Relaxed structures: Pm-3m CsCl(110) on Fm-3m BaS(100)

5 cells of CsCl(110) on 6 of BaS(100), with [1-1-2] along [01-3]; the film is strained by +4.7% and −1.3% in the plane and −1.2% along its normal. The learned potential PET-MAD placed the film on the substrate, for up to three pairs of terminations. DFT then relaxed up to 6 Å on each side of the interface, with the rest of the substrate held and the rest of the film rigid, and the same atoms of each slab alone.

The interface (36 Ba, 35 Cl, 35 Cs and 36 S atoms), relaxed in r2SCAN+rVV10:
142
Lattice="4.517 9.034 0 -9.034 9.034 0 0 0 50.4" pbc="T T F"
S 0.002 0.002 6.949
Ba -2.255 2.259 6.943
S -4.515 4.519 6.949
S 0.002 4.519 6.949
Ba -6.772 6.776 6.943
Ba -2.255 6.776 6.943
Ba 2.262 6.776 6.943
S -4.515 9.036 6.949
S 0.002 9.036 6.949
Ba -6.772 11.293 6.943
Ba -2.255 11.293 6.943
S -4.515 13.553 6.949
S -2.257 2.264 10.074
Ba -4.513 4.521 10.083
Ba 0.004 4.521 10.083
S -6.774 6.781 10.074
S -2.257 6.781 10.074
S 2.26 6.781 10.074
Ba -9.03 9.038 10.083
Ba -4.513 9.038 10.083
Ba 0.004 9.038 10.083
S -6.774 11.298 10.074
S -2.257 11.298 10.074
Ba -4.513 13.555 10.083
S 0 0 13.291
Ba -2.258 2.258 13.291
S -4.517 4.517 13.291
S 0 4.517 13.291
Ba -6.776 6.775 13.291
Ba -2.259 6.775 13.291
Ba 2.259 6.775 13.291
S -4.517 9.034 13.291
S 0 9.034 13.291
Ba -6.776 11.293 13.291
Ba -2.259 11.292 13.291
S -4.517 13.551 13.291
Ba 0 0 16.485
S -2.258 2.258 16.485
Ba -4.517 4.517 16.485
Ba 0 4.517 16.485
S -6.776 6.775 16.485
S -2.259 6.775 16.485
S 2.259 6.775 16.485
Ba -4.517 9.034 16.485
Ba 0 9.034 16.485
S -6.776 11.293 16.485
S -2.259 11.292 16.485
Ba -4.517 13.551 16.485
Ba 2.255 6.776 19.631
S -0.001 9.038 19.629
Ba -2.26 11.293 19.646
S -4.52 13.55 19.627
Ba -2.209 2.255 19.734
S -4.479 4.485 19.745
S -0.023 4.536 19.745
Ba -6.724 6.773 19.702
Ba -2.303 6.772 19.704
S -9.004 9.009 19.74
S -4.549 9.061 19.743
Ba -6.82 11.292 19.737
Ba -0.028 9.026 22.633
Ba -4.5 13.574 22.628
S 2.251 6.785 22.709
S -2.269 11.303 22.739
S -2.311 6.867 22.884
S -2.194 15.708 22.88
Ba -0.01 4.655 22.988
Ba -4.591 9.127 22.982
S 2.324 11.157 22.981
S -6.827 11.413 22.996
Ba 0.089 13.445 22.981
Ba -4.5 17.918 22.966
Cs 0.109 2.222 26.218
Cl -3.306 4.221 26.173
Cl 0.512 5.601 26.162
Cl -5.589 9.301 26.188
Cl -4.887 16.919 26.156
Cs -2.493 7.574 26.326
Cs 0.998 9.76 26.291
Cs -5.313 12.76 26.296
Cs -1.873 14.983 26.313
Cl -2.162 11.246 26.52
Cs 2.338 6.749 28.98
Cs -1.274 4.923 29.091
Cl -0.731 8.51 29.131
Cs -7.591 8.576 29.097
Cl 2.798 10.418 29.091
Cl -7.134 12.114 29.091
Cs -0.403 12.267 29.146
Cl -3.614 14.019 29.122
Cl -4.437 6.754 29.152
Cs -3.94 10.272 29.157
Cs 0.086 2.233 31.967
Cl -3.076 4.04 31.967
Cl 0.537 5.847 31.967
Cs -2.625 7.654 31.967
Cl -5.787 9.461 31.967
Cs 0.989 9.461 31.967
Cl -2.173 11.267 31.967
Cs -5.335 13.074 31.967
Cs -1.721 14.881 31.967
Cl -4.883 16.688 31.967
Cs -1.27 4.944 34.827
Cl -4.431 6.75 34.827
Cs 2.344 6.75 34.827
Cs -7.593 8.557 34.827
Cl -0.818 8.557 34.827
Cs -3.98 10.364 34.827
Cl 2.796 10.364 34.827
Cl -7.142 12.171 34.827
Cs -0.366 12.171 34.827
Cl -3.528 13.978 34.827
Cs 0.086 2.233 37.687
Cl -3.076 4.04 37.687
Cl 0.537 5.847 37.687
Cs -2.625 7.654 37.687
Cl -5.787 9.461 37.687
Cs 0.989 9.461 37.687
Cl -2.173 11.267 37.687
Cs -5.335 13.074 37.687
Cs -1.721 14.881 37.687
Cl -4.883 16.688 37.687
Cs -1.259 4.95 40.563
Cl -4.435 6.746 40.588
Cs 2.354 6.756 40.563
Cs -7.583 8.563 40.563
Cl -0.822 8.553 40.588
Cs -3.969 10.37 40.563
Cl 2.792 10.36 40.588
Cl -7.145 12.166 40.588
Cs -0.356 12.177 40.563
Cl -3.532 13.973 40.588
Cs 0.09 2.234 43.411
Cl -3.074 4.036 43.39
Cl 0.54 5.843 43.39
Cs -2.62 7.655 43.411
Cl -5.784 9.457 43.39
Cs 0.993 9.461 43.411
Cl -2.17 11.264 43.39
Cs -5.331 13.075 43.411
Cs -1.717 14.882 43.411
Cl -4.881 16.684 43.39

The strained slab of Pm-3m CsCl(110) alone (35 Cl and 35 Cs atoms), relaxed in r2SCAN+rVV10:
70
Lattice="4.517 9.034 0 -9.034 9.034 0 0 0 30.24" pbc="T T F"
Cs 0.09 2.238 6.534
Cs -2.621 7.658 6.534
Cs 0.993 9.465 6.534
Cs -5.331 13.079 6.534
Cs -1.717 14.885 6.534
Cl -3.079 4.038 6.557
Cl 0.535 5.845 6.557
Cl -5.789 9.459 6.557
Cl -2.175 11.266 6.557
Cl -4.885 16.686 6.557
Cs -1.268 4.946 9.383
Cl -4.433 6.75 9.358
Cs 2.346 6.753 9.383
Cs -7.592 8.56 9.383
Cl -0.82 8.557 9.358
Cs -3.978 10.367 9.383
Cl 2.794 10.363 9.358
Cl -7.144 12.17 9.358
Cs -0.365 12.173 9.383
Cl -3.53 13.977 9.358
Cs 0.085 2.236 12.262
Cl -3.077 4.043 12.262
Cl 0.537 5.85 12.262
Cs -2.625 7.657 12.262
Cl -5.787 9.463 12.262
Cs 0.989 9.463 12.262
Cl -2.173 11.27 12.262
Cs -5.335 13.077 12.262
Cs -1.722 14.884 12.262
Cl -4.883 16.691 12.262
Cs -1.27 4.947 15.122
Cl -4.432 6.753 15.122
Cs 2.344 6.753 15.122
Cs -7.594 8.56 15.122
Cl -0.818 8.56 15.122
Cs -3.98 10.367 15.122
Cl 2.795 10.367 15.122
Cl -7.142 12.174 15.122
Cs -0.367 12.174 15.122
Cl -3.528 13.98 15.122
Cs 0.085 2.236 17.982
Cl -3.077 4.043 17.982
Cl 0.537 5.85 17.982
Cs -2.625 7.657 17.982
Cl -5.787 9.463 17.982
Cs 0.989 9.463 17.982
Cl -2.173 11.27 17.982
Cs -5.335 13.077 17.982
Cs -1.722 14.884 17.982
Cl -4.883 16.691 17.982
Cs -1.26 4.952 20.858
Cl -4.436 6.749 20.883
Cs 2.354 6.759 20.858
Cs -7.583 8.566 20.858
Cl -0.822 8.556 20.883
Cs -3.97 10.373 20.858
Cl 2.792 10.362 20.883
Cl -7.146 12.169 20.883
Cs -0.356 12.18 20.858
Cl -3.532 13.976 20.883
Cs 0.089 2.237 23.706
Cl -3.074 4.039 23.685
Cl 0.539 5.846 23.685
Cs -2.621 7.658 23.706
Cl -5.784 9.46 23.685
Cs 0.993 9.464 23.706
Cl -2.171 11.266 23.685
Cs -5.331 13.078 23.706
Cs -1.718 14.885 23.706
Cl -4.881 16.687 23.685
